Relaxed structures from a DFT study of a vacancy of Ga in GaAs (F-43m)

They can include metastable forms and reference structures, such as a clean host or a free molecule. Learned potentials proposed many of the starting structures, and made any amorphous part.

A periodic cell (As128Ga127, charge -1, net moment 2 μB), relaxed in DD-r2SCAN (8.6% exact exchange):
255
Lattice="-11.3151 11.3151 11.3151 11.3151 -11.3151 11.3151 11.3151 11.3151 -11.3151" pbc="T T T"
As 9.927 12.697 -9.927
Ga 11.391 8.57 -8.568
Ga 8.509 11.301 -8.509
As 7.076 7.076 -7.076
As 12.724 7.096 -7.092
As 9.917 9.891 -7.087
As 7.081 12.724 -7.082
Ga 5.662 5.661 -5.662
Ga 11.322 5.675 -5.674
Ga 16.974 5.654 -5.656
Ga 8.498 8.494 -5.67
Ga 5.661 11.313 -5.662
Ga 8.486 14.138 -5.66
Ga 5.652 16.976 -5.652
As 12.728 4.25 -4.25
As 7.07 4.243 -4.244
As 4.241 7.065 -4.241
As 9.901 7.073 -4.246
As 7.074 9.898 -4.246
As 4.244 12.732 -4.245
As 9.901 12.726 -4.243
Ga 11.317 2.832 -2.834
Ga 2.825 5.643 -2.825
Ga 8.488 5.658 -2.832
Ga 14.145 5.655 -2.829
Ga 5.657 8.484 -2.83
Ga 11.317 8.489 -2.833
Ga 2.828 11.317 -2.828
Ga 8.483 11.317 -2.829
Ga 5.65 14.152 -2.825
Ga 2.807 17.005 -2.807
As 12.729 1.415 -1.416
As 4.232 4.224 -1.41
As 9.901 4.243 -1.415
As 15.558 4.238 -1.416
As 1.412 7.063 -1.413
As 7.067 7.066 -1.415
As 12.729 7.072 -1.415
As 4.242 9.899 -1.415
As 9.898 9.9 -1.415
As 1.414 12.734 -1.414
As 7.067 12.732 -1.414
As 4.234 15.572 -1.414
As 1.402 18.434 -1.403
Ga 5.642 0.001 -0.001
Ga 11.315 0 0
Ga 16.987 0.001 0.001
Ga 2.814 2.785 0.015
Ga 8.485 2.827 -0.002
Ga 14.144 2.827 0.003
Ga 19.815 2.785 -0.014
Ga -0.001 5.639 0
Ga 5.652 5.646 0.002
Ga 16.977 5.646 -0.002
Ga 11.315 5.659 0
Ga 2.827 8.481 -0.001
Ga 8.483 8.484 0.001
Ga -0.001 11.317 0
Ga 5.654 11.316 0.002
Ga 2.824 14.155 0.003
Ga -0.001 17.007 0
As 1.278 -1.213 1.278
As 7.065 -1.415 1.415
As 12.73 -1.415 1.416
As 4.236 1.393 1.438
As 9.9 1.415 1.417
As 15.558 1.411 1.414
As 1.417 4.232 1.418
As 7.071 4.238 1.416
As 12.728 4.243 1.416
As 18.397 4.224 1.41
As -1.413 7.063 1.413
As 4.241 7.067 1.414
As 9.9 7.072 1.416
As 15.562 7.066 1.415
As 1.412 9.898 1.413
As 7.07 9.9 1.414
As -1.415 12.734 1.414
As 4.239 12.733 1.413
As 1.411 15.572 1.412
As -1.403 18.434 1.403
Ga 5.65 -2.834 2.833
Ga 11.314 -2.831 2.831
Ga 2.788 -0.091 2.789
Ga 8.481 -0.003 2.828
Ga 14.144 0.002 2.832
Ga 0.014 2.785 2.815
Ga 5.652 2.817 2.825
Ga 11.312 2.832 2.834
Ga 16.974 2.823 2.828
Ga -2.826 5.643 2.826
Ga 2.828 5.648 2.828
Ga 8.484 5.655 2.829
Ga 14.141 5.658 2.832
Ga -0.002 8.481 2.827
Ga 5.656 8.483 2.828
Ga 11.312 8.489 2.834
Ga -2.829 11.317 2.829
Ga 2.826 11.315 2.826
Ga 8.487 11.312 2.833
Ga 5.656 14.145 2.83
Ga 0.003 14.155 2.825
Ga -2.808 17.005 2.808
Ga 2.829 16.988 2.83
As 7.073 -4.246 4.244
As 12.73 -4.249 4.248
As 9.9 -1.415 4.245
As 15.561 -1.417 4.241
As 1.437 1.393 4.237
As 7.074 1.413 4.247
As 12.729 1.417 4.248
As -1.411 4.224 4.233
As 4.243 4.237 4.244
As 15.559 4.243 4.244
As -4.242 7.065 4.242
As 1.413 7.067 4.242
As 7.07 7.069 4.241
As 12.728 7.074 4.247
As -1.415 9.899 4.242
As 4.238 9.899 4.239
As 9.9 9.9 4.249
As -4.245 12.732 4.245
As 1.412 12.733 4.24
As 7.068 12.729 4.241
As -1.415 15.572 4.235
As 4.241 15.561 4.241
As 4.251 -1.416 4.251
As 9.901 4.25 4.251
Ga -0.001 0.001 5.643
Ga 2.832 -2.834 5.65
Ga 8.486 -2.832 5.659
Ga 14.145 -2.831 5.658
Ga 5.658 -0.005 5.659
Ga 11.313 0.001 5.66
Ga 2.825 2.817 5.652
Ga 8.485 2.83 5.659
Ga 14.139 2.837 5.665
Ga 0.001 5.646 5.652
Ga 5.655 5.654 5.656
Ga 11.308 5.675 5.675
Ga -2.831 8.484 5.657
Ga 2.828 8.483 5.656
Ga 8.482 8.481 5.665
Ga 14.132 8.494 5.67
Ga -5.662 11.313 5.662
Ga 0.001 11.316 5.655
Ga 5.656 11.31 5.656
Ga 2.829 14.145 5.656
Ga 8.489 14.132 5.663
Ga -2.825 14.152 5.651
As 4.244 -4.246 7.074
As 9.901 -4.248 7.074
As 1.414 -1.415 7.066
As 7.076 -1.416 7.077
As 12.729 -1.416 7.073
As 4.246 1.413 7.074
As 9.902 1.418 7.076
As -4.245 4.243 7.071
As 1.415 4.238 7.072
As 7.073 4.246 7.074
As 12.729 4.257 7.081
As -7.077 7.076 7.077
As -1.416 7.066 7.068
As 4.241 7.069 7.071
As 9.905 7.096 7.093
As -4.247 9.898 7.074
As 1.414 9.9 7.071
As 7.063 9.899 7.064
As 12.712 9.891 7.088
As -7.082 12.724 7.082
As -1.414 12.732 7.068
As 4.241 12.729 7.069
As 9.877 12.708 7.079
As 7.071 15.552 7.071
Ga 8.486 -5.667 8.487
Ga 5.658 -2.832 8.487
Ga 11.316 -2.834 8.488
Ga 2.827 -0.003 8.482
Ga 8.489 0 8.489
Ga -0.003 2.827 8.485
Ga 5.658 2.83 8.486
Ga 11.311 2.84 8.491
Ga -2.833 5.658 8.488
Ga 2.828 5.655 8.484
Ga 8.485 5.673 8.485
Ga -5.67 8.494 8.498
Ga 0 8.484 8.484
Ga 5.664 8.481 8.482
Ga 8.526 11.224 8.527
Ga -8.51 11.301 8.51
Ga -2.83 11.317 8.483
Ga 2.833 11.312 8.488
Ga -5.66 14.138 8.487
Ga 5.662 14.132 8.49
Ga 11.238 8.57 8.568
As 9.897 -7.083 9.898
As 7.073 -4.248 9.902
As 4.244 -1.415 9.901
As 9.902 -1.417 9.903
As 1.416 1.415 9.9
As 7.075 1.418 9.903
As -1.416 4.243 9.902
As 4.25 4.25 9.902
As 9.903 4.257 9.903
As -4.247 7.074 9.902
As 1.415 7.072 9.901
As 7.092 7.096 9.906
As -7.088 9.891 9.918
As -1.416 9.9 9.899
As 4.249 9.9 9.901
As -9.927 12.697 9.927
As -4.244 12.726 9.902
As 7.078 12.708 9.878
As 10.036 10.102 10.037
Ga 8.567 8.57 11.238
Ga 2.831 -2.831 11.315
Ga 8.487 -2.834 11.317
Ga -0.001 0 11.315
Ga 5.66 0.001 11.314
Ga -2.834 2.832 11.318
Ga 2.833 2.832 11.313
Ga 8.49 2.84 11.312
Ga -5.675 5.675 11.322
Ga -0.001 5.659 11.315
Ga 5.674 5.675 11.308
Ga -2.834 8.489 11.318
Ga 2.833 8.489 11.313
Ga -8.568 8.57 11.392
As 1.416 -1.415 12.731
As 7.072 -1.416 12.73
As -1.417 1.415 12.73
As 4.247 1.417 12.729
As 1.415 4.243 12.729
As -4.251 4.25 12.728
As 7.08 4.257 12.729
As -7.093 7.096 12.725
As -1.416 7.072 12.73
As 4.246 7.074 12.729
As 7.087 9.891 12.712
Ga 5.657 -2.831 14.146
Ga 2.831 0.002 14.145
Ga 0.002 2.827 14.145
Ga 5.664 2.837 14.14
Ga -2.829 5.655 14.146
Ga 2.832 5.658 14.142
Ga 5.669 8.494 14.132
As 4.24 -1.417 15.561
As 1.413 1.411 15.559
As -1.416 4.238 15.559
As 4.244 4.243 15.56
Ga 0 0.001 16.988
Ga 2.828 2.823 16.975
Ga -0.002 5.646 16.978
As 1.41 4.224 18.398
Ga -0.015 2.785 19.816

A periodic cell (As128Ga127, charge -2, net moment 1 μB), relaxed in DD-r2SCAN (8.6% exact exchange):
255
Lattice="-11.3151 11.3151 11.3151 11.3151 -11.3151 11.3151 11.3151 11.3151 -11.3151" pbc="T T T"
Ga 11.285 8.517 -8.517
As 12.719 7.089 -7.089
As 9.877 9.924 -7.089
Ga 11.314 5.666 -5.665
Ga 8.492 8.501 -5.672
As 7.072 4.246 -4.246
As 12.731 4.247 -4.246
As 9.899 7.077 -4.248
As 7.07 9.903 -4.246
As 4.239 12.731 -4.241
Ga 5.644 2.836 -2.835
Ga 11.315 2.83 -2.829
Ga 17.006 2.803 -2.803
Ga 8.486 5.661 -2.833
Ga 14.152 5.652 -2.825
Ga 5.658 8.489 -2.833
Ga 11.317 8.486 -2.832
Ga 2.826 11.317 -2.828
Ga 8.488 11.319 -2.836
Ga 5.653 14.149 -2.827
As 7.059 1.415 -1.415
As 12.732 1.415 -1.415
As 18.432 1.401 -1.4
As 4.238 4.242 -1.412
As 9.898 4.243 -1.415
As 15.569 4.236 -1.414
As 7.072 7.074 -1.415
As 12.731 7.07 -1.414
As 4.24 9.9 -1.414
As 9.901 9.902 -1.416
As 1.412 12.732 -1.413
As 7.07 12.73 -1.415
As 4.237 15.563 -1.414
As 1.288 1.242 -1.241
Ga 2.758 2.775 -0.094
Ga 5.632 -0.001 0.002
Ga 11.315 0 0
Ga 17.005 -0.002 0.002
Ga 8.477 2.826 -0.004
Ga 14.152 2.827 0.004
Ga 0 5.624 0.002
Ga 5.649 5.654 -0.009
Ga 11.314 5.657 0.002
Ga 2.824 8.477 -0.005
Ga 8.486 8.488 -0.001
Ga -0.001 11.314 0
Ga 5.657 11.314 0.001
Ga 2.828 14.148 0.004
Ga 0 16.997 0.002
As -1.244 1.242 1.289
As 1.396 -1.396 1.397
As 7.066 -1.412 1.412
As 12.732 -1.414 1.415
As 18.421 -1.409 1.409
As 4.225 1.437 1.392
As 9.897 1.413 1.413
As 15.568 1.414 1.412
As 1.407 4.208 1.409
As 7.067 4.244 1.412
As 12.73 4.243 1.416
As 4.236 7.065 1.414
As 9.9 7.073 1.416
As 1.413 9.897 1.415
As 7.07 9.9 1.417
As -1.414 12.732 1.413
As 4.244 12.73 1.418
As 1.411 15.563 1.412
Ga 5.647 -2.825 2.825
Ga 11.318 -2.832 2.832
Ga 16.996 -2.806 2.807
Ga 2.798 0.029 2.799
Ga 8.481 -0.004 2.829
Ga 14.152 0.005 2.825
Ga 19.853 0.095 2.759
Ga -0.096 2.775 2.759
Ga 5.641 2.822 2.815
Ga 11.312 2.828 2.828
Ga 16.981 2.835 2.832
Ga 2.805 5.632 2.807
Ga 8.48 5.656 2.827
Ga 14.139 5.664 2.836
Ga -0.006 8.477 2.825
Ga 5.65 8.479 2.826
Ga 11.309 8.49 2.839
Ga -2.829 11.317 2.828
Ga 2.83 11.31 2.832
Ga 8.487 11.311 2.839
Ga 0.002 14.148 2.829
Ga 5.662 14.141 2.838
Ga 2.824 16.982 2.825
As 7.066 -4.243 4.244
As 12.728 -4.249 4.249
As 18.388 -4.236 4.237
As 4.225 -1.405 4.227
As 9.899 -1.418 4.246
As 15.564 -1.414 4.238
As 1.39 1.437 4.226
As 7.066 1.415 4.238
As 12.729 1.414 4.242
As 18.386 1.413 4.24
As -1.414 4.242 4.24
As 4.235 4.24 4.237
As 9.898 4.242 4.241
As 15.555 4.246 4.245
As 1.412 7.065 4.238
As 7.067 7.071 4.242
As -1.415 9.9 4.242
As 4.247 9.9 4.249
As -4.243 12.73 4.241
As 1.416 12.73 4.246
As -1.416 15.563 4.238
As 4.242 15.563 4.244
As 12.727 7.078 4.251
As 9.9 9.903 4.255
As 7.078 12.73 4.256
Ga 2.824 -2.825 5.648
Ga 0 -0.001 5.633
Ga 5.648 -0.001 5.65
Ga -2.837 2.836 5.646
Ga 2.813 2.822 5.643
Ga 5.665 -5.667 5.667
Ga 11.325 -5.675 5.676
Ga 16.977 -5.65 5.65
Ga 8.488 -2.838 5.664
Ga 14.149 -2.826 5.652
Ga 11.315 0 5.659
Ga 16.975 0.009 5.651
Ga 8.48 2.828 5.655
Ga 14.14 2.834 5.66
Ga -0.011 5.654 5.651
Ga 5.649 5.652 5.65
Ga 11.304 5.665 5.662
Ga -2.835 8.488 5.66
Ga 2.824 8.479 5.652
Ga 8.479 8.483 5.668
Ga -0.001 11.314 5.659
Ga 5.673 11.304 5.675
Ga -2.829 14.149 5.654
Ga 2.836 14.141 5.663
As 7.08 -7.081 7.082
As 12.721 -7.095 7.096
As 9.899 -4.256 7.08
As 4.242 -4.243 7.068
As 15.558 -4.241 7.069
As 1.411 -1.412 7.067
As 7.067 -1.417 7.069
As 12.729 -1.417 7.072
As -1.416 1.415 7.061
As 4.236 1.415 7.067
As 9.899 1.415 7.072
As -4.248 4.246 7.074
As 1.41 4.244 7.069
As 7.067 4.241 7.069
As 12.725 4.247 7.072
As -1.417 7.074 7.074
As 4.24 7.071 7.069
As 9.901 7.076 7.073
As -4.248 9.903 7.072
As 1.415 9.9 7.072
As 7.093 9.907 7.095
As -1.417 12.73 7.072
As 4.254 12.73 7.08
Ga 8.51 -5.693 8.512
Ga 14.146 -5.668 8.481
Ga 5.662 -2.838 8.49
Ga 11.317 -2.838 8.489
Ga 2.828 -0.004 8.483
Ga 8.484 -0.001 8.486
Ga -0.005 2.826 8.479
Ga 5.653 2.828 8.482
Ga 11.31 2.837 8.489
Ga -2.835 5.661 8.488
Ga 2.825 5.656 8.482
Ga 8.478 5.67 8.48
Ga 14.128 5.673 8.494
Ga -5.674 8.501 8.494
Ga -0.003 8.488 8.487
Ga 5.666 8.483 8.48
Ga 11.219 8.556 8.54
Ga -2.838 11.319 8.489
Ga 2.837 11.311 8.489
Ga 11.398 -8.578 8.578
Ga 8.575 11.23 8.577
As 9.913 -7.118 9.915
As 7.078 -4.256 9.901
As 12.726 -4.255 9.902
As 4.244 -1.418 9.901
As 9.898 -1.419 9.9
As 1.412 1.413 9.899
As 7.07 1.415 9.9
As -1.416 4.243 9.9
As 4.239 4.242 9.9
As 9.899 4.255 9.9
As -4.249 7.077 9.901
As 1.414 7.073 9.901
As 7.071 7.076 9.903
As 12.705 7.09 9.879
As -7.091 9.923 9.879
As -1.418 9.902 9.902
As 4.253 9.903 9.902
As 10.07 10.025 10.073
Ga 8.538 8.556 11.221
Ga 5.673 -5.675 11.326
Ga 2.83 -2.831 11.32
Ga 8.487 -2.838 11.319
Ga -0.001 0 11.317
Ga 5.657 0 11.317
Ga -2.831 2.83 11.317
Ga 2.826 2.828 11.314
Ga 8.488 2.837 11.311
Ga -5.667 5.666 11.316
Ga 0 5.657 11.316
Ga 5.66 5.664 11.306
Ga -8.517 8.516 11.286
Ga -2.834 8.486 11.319
Ga 2.837 8.49 11.311
Ga 8.575 -8.577 11.4
As 7.093 -7.094 12.723
As 9.9 -4.255 12.728
As 4.247 -4.249 12.73
As 1.413 -1.414 12.734
As 7.07 -1.417 12.731
As -1.417 1.415 12.734
As 4.24 1.414 12.731
As -4.248 4.247 12.733
As 1.414 4.243 12.732
As 7.07 4.247 12.727
As -7.09 7.089 12.721
As -1.416 7.07 12.733
As 4.249 7.078 12.729
As 9.877 7.09 12.707
Ga 8.479 -5.668 14.147
Ga 5.658 2.834 14.142
Ga 2.834 5.664 14.141
Ga 8.492 5.673 14.13
Ga 5.65 -2.826 14.151
Ga 2.824 0.005 14.154
Ga 0.002 2.827 14.154
Ga -2.827 5.652 14.153
As 7.067 -4.241 15.56
As 4.236 -1.413 15.566
As 1.411 1.414 15.57
As -1.416 4.236 15.571
As 4.243 4.246 15.557
Ga 5.649 -5.65 16.978
Ga 2.805 -2.806 16.998
Ga 0 -0.002 17.007
Ga 5.649 0.009 16.977
Ga -2.805 2.804 17.008
Ga 2.831 2.835 16.983
As 4.235 -4.236 18.39
As 1.407 -1.409 18.423
As -1.402 1.4 18.434
As 4.238 1.412 18.388
Ga 2.758 0.094 19.855

A periodic cell (As128Ga127, charge -3), relaxed in DD-r2SCAN (8.6% exact exchange):
255
Lattice="-11.3151 11.3151 11.3151 11.3151 -11.3151 11.3151 11.3151 11.3151 -11.3151" pbc="T T T"
Ga 11.404 8.561 -8.561
Ga 8.56 11.405 -8.561
As 7.081 7.082 -7.082
As 12.723 7.081 -7.081
As 9.908 9.908 -7.113
As 7.08 12.724 -7.081
Ga 5.669 5.67 -5.669
Ga 11.328 5.667 -5.666
Ga 8.511 8.512 -5.69
Ga 5.666 11.328 -5.666
As 9.902 7.078 -4.253
As 7.078 9.903 -4.253
As 7.074 4.247 -4.247
As 12.731 4.242 -4.242
As 4.247 7.074 -4.247
As 4.242 12.732 -4.242
Ga 5.645 2.835 -2.835
Ga 11.318 2.828 -2.828
Ga 17.004 2.804 -2.803
Ga 2.835 5.645 -2.835
Ga 8.491 5.665 -2.838
Ga 14.153 5.651 -2.824
Ga 5.664 8.491 -2.838
Ga 11.321 8.489 -2.84
Ga 2.828 11.319 -2.828
Ga 8.489 11.321 -2.84
Ga 5.65 14.154 -2.824
Ga 2.803 17.005 -2.803
As 7.058 1.414 -1.413
As 12.734 1.413 -1.413
As 18.428 1.407 -1.407
As 4.234 4.235 -1.409
As 9.899 4.244 -1.416
As 15.568 4.237 -1.412
As 1.413 7.058 -1.413
As 7.073 7.073 -1.417
As 12.731 7.072 -1.416
As 4.243 9.899 -1.416
As 9.902 9.902 -1.419
As 1.413 12.734 -1.413
As 7.071 12.731 -1.416
As 4.237 15.569 -1.412
As 1.407 18.429 -1.407
As 1.261 1.262 -1.262
Ga 2.754 2.755 -0.09
Ga 5.617 0 0
Ga 11.315 0 0
Ga 17.013 0 0
Ga 8.475 2.826 -0.006
Ga 14.155 2.826 0.006
Ga 0 5.617 0
Ga 5.648 5.649 -0.013
Ga 11.315 5.658 0
Ga 2.826 8.476 -0.006
Ga 8.487 8.488 -0.004
Ga 0 11.315 0
Ga 5.657 11.315 0
Ga 2.826 14.155 0.006
Ga 0 17.013 0
As 1.261 -1.261 1.262
As -1.262 1.262 1.262
As 7.058 -1.413 1.413
As 12.734 -1.413 1.413
As 18.428 -1.407 1.407
As 4.201 1.407 1.407
As 9.896 1.413 1.413
As 15.572 1.413 1.413
As 1.406 4.202 1.407
As 7.062 4.237 1.413
As 12.731 4.244 1.416
As -1.414 7.058 1.413
As 4.237 7.062 1.413
As 9.899 7.072 1.416
As 1.413 9.896 1.413
As 7.071 9.899 1.416
As -1.413 12.734 1.413
As 4.243 12.731 1.416
As 1.413 15.572 1.413
As -1.407 18.429 1.407
Ga 5.645 -2.835 2.835
Ga 11.318 -2.828 2.828
Ga 17.004 -2.803 2.804
Ga 2.754 -0.089 2.754
Ga 8.475 -0.006 2.826
Ga 14.155 0.006 2.826
Ga -0.09 2.755 2.754
Ga 5.625 2.804 2.804
Ga 11.311 2.828 2.828
Ga 16.985 2.835 2.835
Ga -2.835 5.645 2.835
Ga 2.803 5.626 2.804
Ga 8.476 5.651 2.824
Ga 14.139 5.665 2.839
Ga -0.006 8.476 2.826
Ga 5.65 8.477 2.824
Ga 11.309 8.489 2.84
Ga -2.828 11.319 2.828
Ga 2.828 11.312 2.828
Ga 8.489 11.309 2.84
Ga 5.664 14.14 2.839
Ga 0.006 14.155 2.826
Ga -2.804 17.005 2.804
Ga 2.835 16.985 2.835
As 7.074 -4.247 4.247
As 12.731 -4.242 4.242
As 4.234 -1.408 4.235
As 9.899 -1.416 4.244
As 15.568 -1.412 4.237
As 1.406 1.407 4.202
As 7.062 1.413 4.237
As 12.731 1.416 4.244
As -1.409 4.235 4.235
As 4.233 4.234 4.233
As 9.898 4.242 4.242
As 15.556 4.247 4.247
As -4.247 7.074 4.247
As 1.412 7.062 4.237
As 7.068 7.068 4.241
As -1.416 9.899 4.244
As 4.242 9.899 4.242
As -4.242 12.732 4.242
As 1.416 12.731 4.244
As -1.413 15.569 4.237
As 4.247 15.556 4.247
As 12.727 7.078 4.253
As 9.902 9.902 4.257
As 7.078 12.728 4.253
Ga 2.835 -2.835 5.645
Ga 0 0 5.617
Ga 5.648 -0.013 5.649
Ga -2.835 2.835 5.645
Ga 2.803 2.804 5.625
Ga -0.013 5.649 5.649
Ga 5.646 5.646 5.646
Ga 5.669 -5.669 5.669
Ga 11.328 -5.666 5.666
Ga 8.491 -2.838 5.665
Ga 14.153 -2.824 5.651
Ga 11.315 0 5.658
Ga 8.476 2.824 5.651
Ga 14.139 2.839 5.665
Ga -5.67 5.67 5.669
Ga 11.302 5.667 5.666
Ga -2.839 8.491 5.665
Ga 2.824 8.477 5.651
Ga 8.48 8.48 5.67
Ga -5.667 11.328 5.666
Ga 0 11.315 5.658
Ga 5.666 11.302 5.666
Ga 2.838 14.14 5.665
Ga -2.825 14.154 5.651
As 7.081 -7.081 7.082
As 12.723 -7.08 7.081
As 9.902 -4.253 7.078
As 4.247 -4.247 7.074
As 1.413 -1.413 7.058
As 7.073 -1.416 7.073
As 12.731 -1.416 7.072
As -1.414 1.413 7.058
As 4.237 1.413 7.062
As 9.899 1.416 7.072
As -4.247 4.247 7.074
As 1.412 4.237 7.062
As 7.068 4.241 7.068
As 12.727 4.253 7.078
As -7.082 7.082 7.082
As -1.417 7.073 7.073
As 4.241 7.068 7.068
As 9.906 7.081 7.081
As -4.254 9.903 7.078
As 1.416 9.899 7.072
As 7.08 9.907 7.081
As -7.081 12.724 7.081
As -1.416 12.731 7.072
As 4.253 12.728 7.078
Ga 8.511 -5.689 8.512
Ga 5.664 -2.838 8.491
Ga 11.321 -2.84 8.489
Ga 2.826 -0.006 8.475
Ga 8.487 -0.003 8.487
Ga -0.006 2.826 8.475
Ga 5.65 2.824 8.477
Ga 11.309 2.84 8.489
Ga -2.839 5.665 8.491
Ga 2.824 5.651 8.477
Ga 8.48 5.67 8.48
Ga -5.69 8.512 8.512
Ga -0.004 8.488 8.487
Ga 5.67 8.48 8.48
Ga -2.84 11.321 8.489
Ga 2.839 11.309 8.489
Ga 11.404 -8.56 8.561
Ga 11.225 8.561 8.561
Ga 8.56 11.226 8.561
Ga -8.561 11.405 8.561
As 9.908 -7.113 9.908
As 7.078 -4.253 9.903
As 4.243 -1.416 9.899
As 9.902 -1.419 9.902
As 1.413 1.413 9.896
As 7.071 1.416 9.899
As -1.416 4.244 9.899
As 4.242 4.242 9.898
As 9.902 4.257 9.902
As -4.254 7.078 9.903
As 1.416 7.072 9.899
As 7.08 7.081 9.906
As -7.114 9.909 9.908
As -1.419 9.902 9.902
As 4.257 9.902 9.902
As 10.053 10.054 10.054
Ga 8.56 8.561 11.225
Ga 5.666 -5.666 11.328
Ga 2.827 -2.828 11.319
Ga 8.489 -2.84 11.321
Ga 0 0 11.315
Ga 5.657 0 11.315
Ga -2.828 2.828 11.319
Ga 2.827 2.828 11.311
Ga 8.489 2.84 11.309
Ga -5.667 5.667 11.328
Ga 0 5.658 11.315
Ga 5.666 5.667 11.302
Ga -2.84 8.489 11.321
Ga 2.839 8.489 11.309
Ga 8.56 -8.56 11.405
Ga -8.561 8.561 11.405
As 7.08 -7.08 12.724
As 4.242 -4.242 12.732
As 1.413 -1.413 12.734
As 7.071 -1.416 12.731
As -1.413 1.413 12.734
As 4.243 1.416 12.731
As -4.242 4.242 12.732
As 1.416 4.244 12.731
As 7.078 4.253 12.728
As -7.081 7.081 12.724
As -1.416 7.072 12.731
As 4.253 7.078 12.728
Ga 5.664 2.839 14.139
Ga 2.838 5.665 14.139
Ga 5.65 -2.824 14.154
Ga 2.826 0.006 14.155
Ga 0.006 2.826 14.155
Ga -2.825 5.651 14.154
As 4.237 -1.412 15.568
As 1.413 1.414 15.572
As -1.413 4.237 15.568
As 4.247 4.247 15.556
Ga 2.803 -2.803 17.005
Ga 0 0 17.013
Ga -2.804 2.804 17.005
Ga 2.835 2.835 16.985
As 1.407 -1.407 18.428
As -1.407 1.407 18.428
